Relaxed structures: Fm-3m ZrN(100) on Fm-3m NbC(100)

1 cell of ZrN(100) on 1 of NbC(100), with [01-1] along [011]; the film is strained by −2.3% and −2.3% in the plane and +0.9% along its normal. The learned potential PET-MAD placed the film on the substrate, for up to three pairs of terminations. DFT then relaxed up to 6 Å on each side of the interface, with the rest of the substrate held and the rest of the film rigid, and the same atoms of each slab alone.

The interface (6 C, 6 N, 6 Nb and 6 Zr atoms), relaxed in r2SCAN+rVV10:
24
Lattice="3.1643 0 0 0 3.1643 0 0 0 38.4" pbc="T T F"
C 0.004 0 6.577
Nb 1.586 1.584 6.794
Nb 0.002 0 8.914
C 1.584 1.581 8.858
C 0 0 11.111
Nb 1.582 1.582 11.111
C 1.582 1.582 13.32
Nb 0 0 13.382
C 0 0 15.559
Nb 1.582 1.582 15.576
Nb 0.001 0.001 17.706
C 1.583 1.583 17.811
Zr 1.583 1.583 20.047
N 0.001 0.001 20.124
N 1.584 1.584 22.397
Zr 0.001 0.001 22.456
N 0.002 0.002 24.733
Zr 1.584 1.584 24.733
Zr 0.002 0.002 27.044
N 1.584 1.584 27.044
Zr 1.583 1.582 29.336
N 0.003 0 29.37
Zr 0.003 0.002 31.541
N 1.587 1.585 31.765

The strained slab of Fm-3m ZrN(100) alone (6 N and 6 Zr atoms), relaxed in r2SCAN+rVV10:
12
Lattice="3.1643 0 0 0 3.1643 0 0 0 25.6" pbc="T T F"
N 0.004 0.002 6.967
Zr 1.586 1.585 7.148
N 1.586 1.585 9.338
Zr 0.003 0.003 9.366
N 0.003 0.004 11.645
Zr 1.585 1.586 11.645
Zr 0.003 0.004 13.956
N 1.585 1.586 13.956
Zr 1.584 1.584 16.247
N 0.005 0.002 16.281
Zr 0.004 0.004 18.453
N 1.589 1.587 18.677
